Relaxed point defects in NaGaSe2 (I4/mcm)

Each is one defect in a periodic cell, named by the atoms that it adds and removes. Nearby atoms may have rearranged, and its site needn't be the most stable one. Unless it was free, the lattice is the bulk crystal's, which may come from another functional.

One Se vacancy (Ga12Na12Se23, charge +2), loosely relaxed in r2SCAN+rVV10:
47
Lattice="7.5427 -7.5427 0 7.5427 7.5427 0 3.7713 3.7713 9.5356" pbc="T T T"
Se 12.514 -1.392 0.006
Se 2.496 1.356 0.001
Se 8.866 5.096 0.011
Ga 11.303 -0.011 1.57
Ga 3.829 0.052 1.577
Na 7.476 0.182 1.63
Na 3.96 3.697 1.637
Ga 7.553 3.776 1.584
Na 11.117 3.853 1.574
Na 7.622 7.341 1.576
Ga 7.041 -4.28 1.991
Se 12.681 1.371 3.086
Se 10.051 6.276 3.136
Se 8.892 -5.033 3.222
Se 6.286 -2.423 3.212
Se 10.048 -1.274 3.198
Se 5.114 1.337 3.212
Se 8.876 2.514 3.177
Se 6.286 5.1 3.174
Ga 11.387 0.066 4.701
Na 11.363 3.923 4.734
Na 7.693 7.592 4.738
Ga 7.621 -3.69 4.828
Ga 3.795 0.019 4.762
Na 7.598 0.157 4.79
Na 3.932 3.824 4.791
Ga 7.591 3.818 4.768
Se 12.642 -1.298 6.315
Se 10.01 1.326 6.299
Se 6.275 2.502 6.34
Se 13.794 2.484 6.297
Se 10.043 8.865 6.347
Se 8.881 5.11 6.376
Se 12.642 6.272 6.35
Se 8.898 -2.427 6.516
Ga 10.772 -0.534 7.516
Na 7.329 0.066 7.949
Na 3.839 3.562 7.948
Na 11.237 3.91 7.886
Na 7.687 7.464 7.896
Ga 11.337 7.566 7.934
Ga 15.035 3.711 7.974
Ga 7.571 3.797 7.955
Se 9.916 -1.399 9.524
Se 8.9 2.488 9.533
Se 13.697 4.965 9.534
Se 10.033 6.255 9.504

One Se vacancy (Ga12Na12Se23, charge -2), relaxed in r2SCAN+rVV10:
47
Lattice="7.5427 -7.5427 0 7.5427 7.5427 0 3.7713 3.7713 9.5356" pbc="T T T"
Se 8.881 5.116 0.031
Ga 7.923 -3.4 1.44
Ga 11.232 -0.087 1.617
Ga 3.811 0.042 1.6
Na 15.02 0.331 1.582
Na 11.649 3.697 1.581
Ga 7.562 3.785 1.56
Na 7.488 -0.041 1.666
Na 3.73 3.718 1.667
Se 8.827 2.472 3.146
Se 6.242 5.048 3.14
Se 10.013 6.244 3.112
Se 9.931 -1.39 3.192
Se 12.543 1.222 3.18
Se 5.085 1.312 3.24
Se 8.857 -5.178 3.304
Se 6.141 -2.463 3.285
Na 14.99 -0.038 4.716
Na 11.276 3.675 4.714
Ga 15.043 3.731 4.704
Ga 7.528 3.757 4.744
Na 11.221 -3.814 4.813
Na 7.503 -0.094 4.81
Ga 11.246 -0.072 4.826
Ga 11.278 7.502 4.78
Se 12.606 -1.401 6.249
Se 9.912 1.294 6.238
Se 13.701 2.39 6.283
Se 6.241 2.468 6.35
Se 8.855 5.079 6.333
Se 8.77 -2.542 6.411
Se 12.596 6.245 6.387
Se 10.019 8.821 6.385
Na 11.244 -3.473 7.942
Na 7.844 -0.069 7.941
Na 11.254 3.734 7.862
Ga 14.978 3.658 7.912
Ga 7.555 3.777 7.92
Na 7.509 7.48 7.861
Ga 11.359 7.586 7.97
Ga 11.673 0.364 8.119
Se 10.082 -1.236 9.511
Se 16.223 2.346 9.532
Se 8.891 2.524 9.53
Se 13.668 4.906 9.533
Se 6.301 5.121 9.521
Se 10.024 6.243 9.507

One Se vacancy (Ga12Na12Se23, charge +1, atomic moments summing to 0.7 μB), loosely relaxed in r2SCAN+rVV10:
47
Lattice="7.5427 -7.5427 0 7.5427 7.5427 0 3.7713 3.7713 9.5356" pbc="T T T"
Se 12.543 -1.369 0.003
Se 9.949 1.222 0.002
Se 8.876 5.106 0.016
Ga 11.334 0.016 1.575
Ga 3.83 0.054 1.579
Na 7.492 0.132 1.647
Na 3.905 3.717 1.649
Ga 7.559 3.78 1.578
Na 11.195 3.852 1.573
Na 7.62 7.418 1.574
Ga 6.964 -4.349 2.097
Se 10.028 -1.29 3.128
Se 12.696 1.366 3.138
Se 10.047 6.273 3.139
Se 6.268 -2.364 3.244
Se 5.119 1.341 3.215
Se 8.88 2.519 3.166
Se 6.288 5.1 3.159
Se 8.941 -5.049 3.255
Ga 11.363 0.031 4.686
Na 11.403 3.899 4.734
Na 7.673 7.631 4.737
Ga 7.605 -3.701 4.826
Ga 3.797 0.017 4.766
Na 7.608 0.112 4.778
Na 3.885 3.834 4.78
Ga 7.586 3.816 4.758
Se 12.644 -1.33 6.28
Se 9.986 1.321 6.258
Se 6.272 2.499 6.329
Se 13.78 2.469 6.368
Se 8.881 5.112 6.36
Se 12.636 6.278 6.371
Se 10.053 8.861 6.363
Se 8.898 -2.417 6.477
Ga 10.696 -0.616 7.439
Na 7.375 0.069 7.946
Na 3.842 3.609 7.948
Ga 7.57 3.797 7.946
Na 11.236 3.879 7.876
Na 7.656 7.466 7.881
Ga 15.059 3.74 7.974
Ga 11.335 7.565 7.952
Se 9.956 -1.354 9.531
Se 8.897 2.495 9.529
Se 6.277 5.13 9.531
Se 10.026 6.248 9.517

One Se vacancy (Ga12Na12Se23, charge -1, atomic moments summing to 0.6 μB), loosely relaxed in r2SCAN+rVV10:
47
Lattice="7.5427 -7.5427 0 7.5427 7.5427 0 3.7713 3.7713 9.5356" pbc="T T T"
Se 12.457 -1.415 0.003
Se 9.903 1.136 0.003
Se 8.877 5.11 0.021
Ga 7.757 -3.559 1.368
Ga 11.261 -0.058 1.627
Ga 3.815 0.042 1.593
Na 15.039 0.207 1.58
Na 11.522 3.721 1.581
Ga 7.565 3.786 1.57
Na 7.491 0.025 1.661
Na 3.801 3.716 1.66
Se 10.018 6.247 3.113
Se 8.844 -5.093 3.178
Se 6.22 -2.473 3.171
Se 9.965 -1.356 3.212
Se 5.091 1.317 3.232
Se 12.57 1.253 3.201
Se 8.84 2.476 3.167
Se 6.248 5.062 3.16
Ga 7.522 -3.791 4.701
Na 15.01 -0.034 4.735
Na 11.279 3.695 4.736
Na 11.249 -3.797 4.8
Na 7.52 -0.063 4.801
Ga 11.277 -0.043 4.837
Ga 7.539 3.769 4.756
Ga 11.291 7.512 4.762
Se 13.719 2.406 6.286
Se 6.245 2.471 6.346
Se 8.859 5.086 6.343
Se 8.787 -2.524 6.395
Se 12.607 -1.341 6.357
Se 9.981 1.293 6.352
Se 12.608 6.243 6.359
Se 10.017 8.834 6.352
Na 11.261 -3.595 7.943
Na 7.723 -0.046 7.942
Ga 14.999 3.68 7.914
Ga 7.556 3.779 7.926
Na 11.252 3.79 7.875
Na 7.568 7.475 7.876
Ga 11.357 7.588 7.946
Ga 11.538 0.219 8.167
Se 9.977 -1.336 9.511
Se 8.89 2.518 9.531
Se 6.294 5.116 9.524
Se 10.034 6.254 9.5

One Ga vacancy (Ga11Na12Se24, charge -3), loosely relaxed in r2SCAN+rVV10:
47
Lattice="7.5427 -7.5427 0 7.5427 7.5427 0 3.7713 3.7713 9.5356" pbc="T T T"
Se 6.232 2.444 0.039
Se 8.863 5.08 0.103
Na 10.769 -3.776 1.571
Na 7.538 -0.529 1.57
Ga 3.781 0.009 1.621
Ga 11.336 0.021 1.567
Na 15.072 0.558 1.564
Ga 7.53 3.747 1.629
Na 11.858 3.76 1.56
Se 10.027 -1.289 3.143
Se 5.074 1.305 3.23
Se 12.614 1.301 3.215
Se 8.835 2.469 3.223
Se 6.243 5.057 3.215
Se 10 6.234 3.176
Se 8.955 -5.182 3.313
Se 6.135 -2.367 3.296
Ga 7.543 -3.769 4.531
Na 7.446 -0.087 4.734
Na 3.685 3.681 4.736
Na 11.391 3.865 4.724
Na 7.626 7.619 4.729
Ga 11.303 -0.015 4.805
Ga 7.554 3.783 4.79
Ga 11.296 7.529 4.797
Se 8.81 -2.498 6.241
Se 13.8 2.487 6.215
Se 12.606 -1.291 6.376
Se 10.026 1.292 6.371
Se 6.231 2.458 6.35
Se 8.853 5.083 6.402
Se 12.591 6.269 6.439
Se 10.044 8.817 6.449
Na 11.167 -3.66 7.926
Na 7.651 -0.148 7.925
Na 14.983 0.155 7.932
Na 11.468 3.667 7.929
Ga 7.532 3.756 7.949
Ga 15.076 3.757 7.854
Ga 11.333 7.551 8.046
Ga 11.323 0.012 8.108
Se 9.919 -1.39 9.341
Se 12.712 1.401 9.385
Se 8.828 2.479 9.532
Se 16.388 2.494 9.511
Se 6.252 5.055 9.531
Se 13.81 5.068 9.507

One Ga vacancy (Ga11Na12Se24, charge -2, atomic moments summing to 0.6 μB), relaxed in r2SCAN+rVV10:
47
Lattice="7.5427 -7.5427 0 7.5427 7.5427 0 3.7713 3.7713 9.5356" pbc="T T T"
Se 6.239 2.452 0.028
Se 8.875 5.084 0.09
Na 10.853 -3.792 1.595
Na 7.521 -0.38 1.591
Ga 3.784 0.012 1.616
Ga 11.329 0.016 1.586
Na 15.098 0.466 1.575
Ga 7.541 3.759 1.618
Na 11.788 3.773 1.57
Se 10.005 -1.308 3.133
Se 5.076 1.312 3.22
Se 12.624 1.307 3.2
Se 8.839 2.472 3.21
Se 6.249 5.064 3.202
Se 10.013 6.234 3.172
Se 8.924 -5.191 3.334
Se 6.165 -2.386 3.297
Ga 7.549 -3.769 4.57
Na 7.452 -0.062 4.745
Na 3.709 3.68 4.745
Na 11.36 3.836 4.73
Na 7.599 7.58 4.741
Ga 11.301 -0.02 4.756
Ga 7.554 3.782 4.78
Ga 11.3 7.536 4.794
Se 8.822 -2.494 6.307
Se 12.613 -1.299 6.323
Se 10.006 1.29 6.312
Se 6.233 2.463 6.346
Se 13.783 2.472 6.329
Se 8.852 5.083 6.397
Se 12.603 6.265 6.421
Se 10.046 8.824 6.441
Na 11.232 -3.724 7.937
Na 7.591 -0.083 7.939
Na 15.056 0.074 7.95
Ga 7.532 3.758 7.948
Na 11.375 3.755 7.932
Ga 15.091 3.769 7.895
Ga 11.301 -0.003 7.958
Ga 11.343 7.554 8.029
Se 9.977 -1.355 9.346
Se 12.623 1.36 9.374
Se 8.838 2.482 9.532
Se 16.373 2.484 9.533
Se 6.255 5.068 9.529
Se 13.812 5.064 9.526

One interstitial Se atom (Ga12Na12Se25, charge -2), loosely relaxed in r2SCAN+rVV10:
49
Lattice="7.5427 -7.5427 0 7.5427 7.5427 0 3.7713 3.7713 9.5356" pbc="T T T"
Se 5.171 -1.321 0.022
Se 8.939 5.124 0.079
Ga 7.378 -3.554 1.544
Ga 11.501 0.068 1.483
Na 15.152 0.253 1.528
Na 7.336 0.529 1.453
Na 3.621 3.589 1.509
Ga 3.791 -0.036 1.614
Na 11.29 3.719 1.572
Ga 7.541 3.869 1.585
Se 8.072 -1.481 3.096
Se 10.476 -1.478 3.066
Se 8.781 -5.075 3.175
Se 5.006 1.354 3.231
Se 12.65 1.358 3.17
Se 8.827 2.523 3.174
Se 6.286 5.128 3.201
Se 9.891 6.304 3.155
Se 5.581 -2.665 3.477
Ga 7.42 -3.722 4.668
Na 15.154 0.151 4.691
Na 11.132 -3.922 4.754
Ga 11.459 -0.02 4.785
Ga 7.56 3.851 4.794
Ga 11.268 7.489 4.786
Na 7.331 0.379 4.91
Na 11.081 3.585 4.878
Se 8.788 -2.534 6.331
Se 12.692 -1.403 6.325
Se 10.023 1.173 6.317
Se 13.795 2.357 6.298
Se 6.227 2.528 6.361
Se 8.937 5.046 6.413
Se 12.606 6.239 6.382
Se 10.029 8.855 6.375
Na 11.281 -3.757 7.894
Na 7.655 -0.234 7.931
Ga 15.108 3.647 7.871
Na 7.573 7.519 7.863
Ga 11.411 -0.115 7.953
Na 11.531 3.447 7.968
Ga 7.624 3.719 7.971
Ga 11.402 7.606 7.962
Se 9.965 -1.458 9.305
Se 12.863 1.187 9.32
Se 16.505 2.479 9.484
Se 6.3 5.02 9.509
Se 13.794 4.988 9.514
Se 9.959 6.373 9.527

One interstitial Se atom (Ga12Na12Se25, charge -1, atomic moments summing to 0.6 μB), loosely relaxed in r2SCAN+rVV10:
49
Lattice="7.5427 -7.5427 0 7.5427 7.5427 0 3.7713 3.7713 9.5356" pbc="T T T"
Se 5.108 -1.295 0.005
Se 10.019 1.216 0.012
Se 8.917 5.092 0.005
Ga 11.53 0.082 1.498
Na 7.335 0.47 1.453
Na 3.719 3.601 1.515
Na 11.155 3.715 1.549
Ga 7.487 -3.65 1.606
Ga 3.768 -0.017 1.586
Na 15.142 0.149 1.562
Ga 7.547 3.838 1.56
Se 8.154 -1.499 3.13
Se 10.54 -1.496 3.085
Se 9.916 6.277 3.121
Se 8.805 -5.072 3.168
Se 5.698 -2.78 3.239
Se 5.016 1.333 3.204
Se 12.664 1.351 3.22
Se 8.829 2.501 3.165
Se 6.3 5.124 3.171
Ga 7.467 -3.711 4.716
Na 15.138 0.093 4.719
Ga 11.46 -0.013 4.806
Na 3.668 3.626 4.783
Na 11.121 3.643 4.814
Ga 7.568 3.842 4.773
Ga 11.265 7.489 4.751
Na 7.324 0.371 4.91
Se 10.003 1.186 6.308
Se 13.782 2.38 6.332
Se 6.217 2.542 6.345
Se 12.616 6.229 6.33
Se 10.022 8.836 6.344
Se 8.817 -2.511 6.404
Se 12.673 -1.385 6.361
Se 8.921 5.064 6.394
Na 11.269 -3.733 7.932
Ga 11.354 -0.087 7.944
Na 15.066 -0.004 7.882
Na 11.447 3.55 7.935
Ga 15.098 3.67 7.911
Ga 11.381 7.577 7.915
Na 7.637 -0.196 7.96
Ga 7.585 3.762 7.953
Se 12.708 1.233 9.407
Se 9.985 -1.347 9.473
Se 16.505 2.471 9.484
Se 6.266 5.057 9.516
Se 9.978 6.335 9.479

One interstitial Na atom (Ga12Na13Se24, charge +1), loosely relaxed in r2SCAN+rVV10:
49
Lattice="7.5427 -7.5427 0 7.5427 7.5427 0 3.7713 3.7713 9.5356" pbc="T T T"
Se 2.481 1.22 0.017
Se 8.958 5.077 0.025
Se 5.195 -1.209 0.083
Se 9.885 1.105 0.121
Ga 7.531 -3.973 1.562
Ga 3.729 -0.018 1.649
Na 6.768 0.911 1.551
Na 3.799 3.699 1.6
Na 11.295 3.669 1.598
Ga 7.541 3.863 1.552
Na 7.558 7.506 1.602
Na 8.327 -0.989 1.661
Ga 11.404 -0.067 1.659
Se 6.335 -2.482 3.119
Se 8.76 2.395 3.119
Se 8.812 -5.154 3.218
Se 12.622 1.332 3.231
Se 6.308 5.089 3.202
Se 10.024 6.126 3.169
Se 10.279 -1.502 3.309
Se 4.892 1.364 3.333
Na 7.49 -0.013 4.837
Ga 11.41 -0.014 4.831
Na 3.831 3.733 4.837
Na 11.344 3.75 4.778
Ga 7.577 3.751 4.779
Ga 15.102 3.759 4.785
Ga 11.22 7.447 4.824
Na 7.564 7.519 4.758
Se 13.748 2.442 6.321
Se 10.005 8.874 6.347
Se 8.78 -2.469 6.435
Se 12.648 -1.385 6.38
Se 10.027 1.246 6.366
Se 6.283 2.442 6.369
Se 8.891 5.051 6.374
Se 12.615 6.237 6.382
Ga 11.263 -0.144 7.916
Na 7.568 0.039 7.933
Na 11.331 3.688 7.9
Na 7.538 7.525 7.884
Ga 11.399 7.664 7.902
Na 11.285 -3.773 7.966
Ga 15.012 3.717 7.975
Ga 7.592 3.751 7.964
Se 9.9 6.514 9.383
Se 9.904 -1.379 9.499
Se 12.74 0.961 9.462
Se 16.4 2.481 9.531

One interstitial Ga atom (Ga13Na12Se24, charge +3), loosely relaxed in r2SCAN+rVV10:
49
Lattice="7.5427 -7.5427 0 7.5427 7.5427 0 3.7713 3.7713 9.5356" pbc="T T T"
Se 5.131 -1.316 0.032
Se 2.516 1.301 0.026
Ga 11.342 0.015 1.473
Na 7.431 0.347 1.513
Na 4.161 3.649 1.523
Na 11.011 3.855 1.547
Na 7.739 7.207 1.51
Ga 3.84 0.014 1.593
Ga 7.568 3.772 1.57
Ga 6.618 -4.803 2.121
Ga 8.626 -2.747 2.148
Se 8.851 -5.021 3.134
Se 6.374 -2.522 3.101
Se 10.179 -1.264 3.21
Se 5.126 1.317 3.211
Se 12.448 1.405 3.189
Se 8.852 2.482 3.19
Se 6.311 5.111 3.187
Se 10.073 6.236 3.164
Ga 3.821 -0.005 4.768
Na 7.576 0.223 4.845
Na 4.037 3.744 4.843
Ga 7.597 3.806 4.797
Na 11.127 3.857 4.848
Ga 15.152 3.8 4.923
Na 7.706 7.352 4.869
Ga 11.421 0.037 5.061
Se 13.8 2.446 6.297
Se 12.677 6.233 6.321
Se 10.06 8.858 6.321
Se 8.929 -2.444 6.407
Se 6.29 2.475 6.353
Se 8.899 5.077 6.421
Se 12.707 -1.281 6.514
Se 10.069 1.304 6.517
Na 3.87 3.661 7.935
Ga 15.108 3.74 7.933
Na 11.339 3.838 7.943
Ga 11.376 7.551 7.89
Na 7.491 0 7.957
Ga 7.582 3.75 7.982
Na 7.683 7.521 7.968
Ga 11.36 -0.013 8.143
Se 9.931 -1.477 9.406
Se 12.804 1.406 9.444
Se 16.438 2.467 9.531
Se 13.785 5.056 9.496
Se 10.058 6.256 9.461
Se 12.663 8.829 9.513

One interstitial Ga atom (Ga13Na12Se24, charge +1), relaxed in r2SCAN+rVV10:
49
Lattice="7.5427 -7.5427 0 7.5427 7.5427 0 3.7713 3.7713 9.5356" pbc="T T T"
Se 5.173 -1.256 0.018
Se 2.516 1.248 0.007
Se 8.93 -2.818 0.109
Se 9.947 1.206 0.062
Na 7.048 1.125 1.533
Ga 7.567 3.978 1.548
Ga 7.485 -4.177 1.615
Ga 3.812 -0.015 1.605
Ga 11.349 -0.048 1.609
Na 3.847 3.659 1.603
Na 11.282 3.709 1.58
Na 7.589 7.453 1.602
Ga 8.011 -1.183 1.872
Se 8.86 2.579 3.142
Se 10.081 6.161 3.145
Se 6.234 -2.733 3.167
Se 10.233 -1.57 3.207
Se 12.553 1.278 3.248
Se 6.294 5.156 3.206
Se 8.817 -5.278 3.257
Se 4.987 1.362 3.265
Na 7.477 0.11 4.706
Ga 11.334 -0.056 4.831
Ga 15.096 3.619 4.831
Na 3.856 3.693 4.834
Na 11.256 3.724 4.84
Ga 7.604 3.849 4.779
Na 7.559 7.48 4.781
Ga 11.28 7.483 4.781
Se 6.3 2.482 6.306
Se 10.055 8.898 6.308
Se 8.794 -2.51 6.362
Se 12.617 -1.358 6.407
Se 9.991 1.228 6.383
Se 13.731 2.393 6.409
Se 8.899 5.109 6.41
Se 12.644 6.263 6.363
Na 7.531 -0.028 7.884
Na 15.092 0.033 7.906
Ga 7.591 3.748 7.947
Ga 11.423 7.69 7.883
Ga 11.247 -0.113 7.956
Ga 15.044 3.747 7.969
Na 3.78 3.755 7.961
Na 11.365 3.711 8.068
Se 9.911 6.586 9.383
Se 9.908 -1.45 9.463
Se 16.389 2.48 9.53
Se 12.743 8.92 9.522

One interstitial Ga atom (Ga13Na12Se24, charge +2, atomic moments summing to 0.7 μB), loosely relaxed in r2SCAN+rVV10:
49
Lattice="7.5427 -7.5427 0 7.5427 7.5427 0 3.7713 3.7713 9.5356" pbc="T T T"
Se 5.125 -1.3 0.048
Se 12.661 -1.307 0.008
Se 2.524 1.3 0.05
Se 10.043 1.288 0.003
Ga 11.38 0.021 1.542
Na 7.45 0.325 1.54
Na 4.141 3.665 1.54
Na 7.712 7.255 1.537
Ga 3.838 0.013 1.618
Ga 7.581 3.766 1.582
Na 11.059 3.849 1.556
Ga 6.587 -4.76 2.05
Ga 8.638 -2.73 2.076
Se 8.846 -5.013 3.082
Se 6.367 -2.486 3.079
Se 10.135 -1.257 3.23
Se 5.128 1.318 3.24
Se 12.626 1.312 3.23
Se 8.88 2.482 3.195
Se 6.308 5.083 3.189
Se 10.066 6.231 3.185
Ga 3.813 -0.01 4.786
Na 7.613 0.185 4.845
Na 4.003 3.793 4.843
Ga 7.602 3.793 4.804
Na 11.172 3.783 4.844
Na 7.614 7.376 4.849
Ga 7.607 -3.744 4.865
Ga 11.385 0.016 5.055
Se 13.808 2.456 6.29
Se 12.673 6.236 6.346
Se 10.053 8.851 6.341
Se 8.909 -2.462 6.394
Se 6.288 2.47 6.36
Se 8.898 5.08 6.418
Se 12.701 -1.336 6.526
Se 10.023 1.33 6.52
Na 3.856 3.693 7.95
Ga 15.105 3.739 7.943
Ga 11.375 7.556 7.912
Na 7.523 0.011 7.957
Ga 7.581 3.758 7.991
Na 11.334 3.816 7.952
Na 7.636 7.51 7.955
Ga 11.359 -0.002 8.067
Se 9.93 -1.441 9.322
Se 12.786 1.419 9.347
Se 10.062 6.25 9.48
Se 12.668 8.838 9.532

Se in place of one Na atom (Ga12Na11Se25, charge +1), relaxed in r2SCAN+rVV10:
48
Lattice="7.5427 -7.5427 0 7.5427 7.5427 0 3.7713 3.7713 9.5356" pbc="T T T"
Ga 7.351 -3.789 1.421
Ga 11.239 -0.134 1.443
Ga 7.691 3.739 1.424
Na 11.299 3.775 1.384
Na 7.53 -0.032 1.465
Ga 3.846 0.126 1.457
Na 11.227 -3.813 1.84
Se 7.507 7.498 2.843
Se 8.669 -5.111 3.014
Se 12.656 1.146 3.011
Se 6.399 5.086 3.031
Se 9.989 6.366 3.009
Se 6.123 -2.504 3.065
Se 9.978 -1.376 3.101
Se 5.109 1.384 3.123
Se 8.976 2.502 3.068
Ga 11.338 -0.114 4.689
Na 7.564 0.019 4.652
Ga 3.76 0.1 4.688
Ga 7.725 3.796 4.695
Na 11.328 3.814 4.725
Ga 14.966 3.777 4.682
Na 11.321 -3.743 5.388
Na 7.594 7.57 5.521
Se 8.757 -2.482 6.245
Se 10.056 1.294 6.176
Se 6.34 2.491 6.179
Se 13.688 2.451 6.242
Se 12.622 6.275 6.192
Se 12.636 -1.301 6.328
Se 8.958 5.092 6.321
Se 10.043 8.881 6.316
Na 7.535 0.026 7.772
Ga 11.292 0.039 7.839
Ga 15.04 3.723 7.826
Ga 7.561 3.788 7.835
Ga 11.379 7.546 7.837
Na 11.336 3.78 7.874
Na 7.541 7.504 8.326
Na 11.281 -3.773 9.266
Se 9.852 -1.244 9.315
Se 16.29 2.368 9.406
Se 8.859 2.526 9.448
Se 13.759 5.007 9.44
Se 6.304 5.136 9.415
Se 10.089 6.238 9.431
Se 12.747 8.809 9.4
Se 12.557 1.285 9.511

Se in place of one Na atom (Ga12Na11Se25, charge +3), loosely relaxed in r2SCAN+rVV10:
48
Lattice="7.5427 -7.5427 0 7.5427 7.5427 0 3.7713 3.7713 9.5356" pbc="T T T"
Se 8.909 -2.497 0.04
Se 10.004 1.368 0.014
Se 2.252 0.988 0.106
Se 8.921 4.772 0.131
Ga 3.982 0.005 1.547
Se 8.174 6.661 1.485
Ga 7.529 -3.813 1.575
Na 11.176 -3.712 1.596
Na 7.742 -0.215 1.602
Ga 11.39 0.09 1.619
Ga 7.445 3.368 1.648
Na 11.544 3.623 1.597
Se 6.463 5.163 3.019
Se 6.215 -2.413 3.136
Se 10.093 -1.299 3.133
Se 10.138 6.159 3.097
Se 8.817 -5.034 3.222
Se 5.051 1.424 3.168
Se 12.639 1.359 3.233
Se 8.848 2.391 3.275
Na 14.944 0.238 4.668
Ga 7.506 -3.695 4.762
Na 11.157 -3.591 4.82
Ga 11.305 0.041 4.776
Na 7.539 0.063 4.76
Ga 3.764 0.251 4.825
Na 11.394 3.655 4.836
Ga 7.625 3.825 4.809
Se 6.128 2.522 6.213
Se 8.786 -2.34 6.334
Se 12.616 -1.256 6.348
Se 12.497 6.334 6.342
Se 10.017 1.359 6.357
Se 13.749 2.571 6.37
Se 9.909 8.957 6.379
Se 8.767 5.142 6.48
Na 14.927 0.151 7.825
Na 11.11 -3.505 7.939
Na 7.765 -0.027 7.895
Ga 11.33 0.06 7.936
Ga 7.443 3.665 7.898
Ga 15.082 3.878 7.924
Ga 11.048 7.491 7.88
Na 11.293 3.726 7.967
Se 10.013 -1.269 9.479
Se 8.853 2.445 9.457
Se 16.428 2.576 9.528
Se 9.833 6.175 9.484

Se in place of one Na atom (Ga12Na11Se25, charge -1), loosely relaxed in r2SCAN+rVV10:
48
Lattice="7.5427 -7.5427 0 7.5427 7.5427 0 3.7713 3.7713 9.5356" pbc="T T T"
Se 6.23 -5.043 0.056
Se 8.805 -2.408 0.116
Se 12.03 -1.439 0.148
Se 5.192 -1.225 0.103
Se 2.562 1.314 0.073
Se 9.896 1.357 0.063
Se 9.301 4.832 0.12
Se 6.851 6.23 0.261
Na 3.774 3.566 1.513
Ga 7.498 3.928 1.618
Ga 7.534 -3.757 1.664
Ga 3.806 -0.008 1.67
Na 7.453 0.152 1.663
Na 11.484 3.752 1.704
Ga 11.054 0.112 1.764
Na 15.063 0 2.76
Se 12.503 1.337 3.241
Se 8.794 2.515 3.245
Se 10.078 6.173 3.209
Se 8.88 -5.002 3.255
Se 6.252 -2.472 3.267
Se 9.855 -1.246 3.347
Se 5.092 1.301 3.276
Se 6.16 4.982 3.383
Na 7.49 0.069 4.844
Na 3.797 3.706 4.8
Na 11.249 3.763 4.834
Ga 15.106 3.791 4.847
Ga 11.309 7.501 4.831
Ga 11.249 0.035 4.864
Ga 7.547 3.759 4.892
Se 13.694 2.5 6.334
Se 12.603 -1.199 6.424
Se 8.916 5.066 6.432
Se 12.668 6.242 6.395
Se 10.171 8.891 6.422
Se 8.841 -2.517 6.543
Se 9.992 1.342 6.457
Se 6.286 2.469 6.506
Na 7.647 7.577 7.33
Na 11.588 -3.372 7.953
Na 7.719 0.003 8.004
Ga 11.307 0.073 8.046
Ga 7.639 3.792 8.041
Ga 14.866 3.825 7.967
Na 11.279 3.866 8.013
Ga 11.489 7.64 8.033
Se 10.057 6.337 9.526

Se in place of one Na atom (Ga12Na11Se25, charge -3), loosely relaxed in r2SCAN+rVV10:
48
Lattice="7.5427 -7.5427 0 7.5427 7.5427 0 3.7713 3.7713 9.5356" pbc="T T T"
Se 5.114 -1.239 0.06
Se 13.062 -1.074 0.283
Ga 11.362 0.139 1.526
Ga 7.568 -3.803 1.553
Na 11.421 -3.603 1.564
Ga 3.782 0.077 1.626
Na 7.624 0.08 1.56
Ga 7.506 3.846 1.617
Na 11.299 3.795 1.552
Se 7.422 7.41 1.566
Se 6.306 -2.421 3.113
Se 10.03 -1.282 3.082
Se 10.031 6.241 3.144
Se 8.937 -4.942 3.181
Se 12.394 1.527 3.227
Se 8.775 2.457 3.194
Se 5.106 1.292 3.268
Se 6.127 4.886 3.343
Na 14.881 0.141 4.276
Ga 11.211 0.069 4.71
Na 11.199 3.808 4.725
Ga 7.554 -3.721 4.766
Na 7.584 -0.155 4.754
Ga 7.477 3.646 4.841
Ga 11.329 7.443 4.773
Na 11.201 -3.779 4.922
Se 13.593 2.414 5.999
Se 12.538 -1.225 6.318
Se 9.89 1.303 6.336
Se 8.859 5.035 6.324
Se 12.624 6.118 6.345
Se 8.819 -2.564 6.436
Se 10.049 8.757 6.374
Se 6.232 2.417 6.511
Na 15.075 0.032 7.709
Na 7.49 -0.262 7.936
Ga 11.251 0.083 7.919
Na 11.394 3.729 7.899
Ga 15.052 3.278 7.996
Ga 7.619 3.792 7.982
Ga 11.395 7.473 7.95
Na 4.004 3.932 8.369
Se 9.955 -1.182 9.466
Se 12.639 1.317 9.504
Se 13.723 4.993 9.451
Se 6.447 5.236 9.503
Se 10.004 6.269 9.526
Se 12.751 8.673 9.525

Se in place of one Na atom (Ga12Na11Se25, charge -2, atomic moments summing to 0.6 μB), loosely relaxed in r2SCAN+rVV10:
48
Lattice="7.5427 -7.5427 0 7.5427 7.5427 0 3.7713 3.7713 9.5356" pbc="T T T"
Se 9.39 4.839 0.048
Se 6.223 -5.05 0.067
Se 8.826 -2.412 0.122
Se 12.063 -1.448 0.104
Se 5.212 -1.218 0.1
Se 2.576 1.321 0.083
Se 9.889 1.373 0.106
Se 6.9 6.185 0.257
Na 3.82 3.587 1.524
Ga 7.501 3.947 1.634
Ga 7.54 -3.759 1.66
Ga 3.818 -0.014 1.668
Ga 11.091 0.09 1.746
Na 7.473 0.182 1.663
Na 11.459 3.727 1.705
Na 15.039 -0.037 2.774
Se 10.076 6.167 3.193
Se 8.875 -5.01 3.256
Se 6.247 -2.472 3.255
Se 9.858 -1.253 3.327
Se 5.094 1.294 3.283
Se 12.508 1.334 3.257
Se 8.816 2.498 3.285
Se 6.044 4.998 3.424
Na 7.498 0.086 4.84
Na 3.784 3.69 4.838
Na 11.217 3.763 4.84
Ga 15.095 3.792 4.849
Ga 11.3 7.492 4.833
Ga 11.241 0.022 4.866
Ga 7.515 3.79 4.866
Se 13.658 2.498 6.31
Se 12.605 -1.217 6.424
Se 8.908 5.076 6.434
Se 12.659 6.252 6.397
Se 10.146 8.89 6.401
Se 8.847 -2.506 6.529
Se 9.984 1.342 6.456
Se 6.285 2.476 6.503
Na 7.643 7.579 7.346
Na 11.6 -3.361 7.983
Na 7.739 -0.009 7.984
Ga 11.316 0.068 8.045
Ga 7.641 3.789 8.032
Ga 14.835 3.845 7.964
Na 11.279 3.893 8.018
Ga 11.48 7.675 8.061
Se 10.041 6.316 9.497
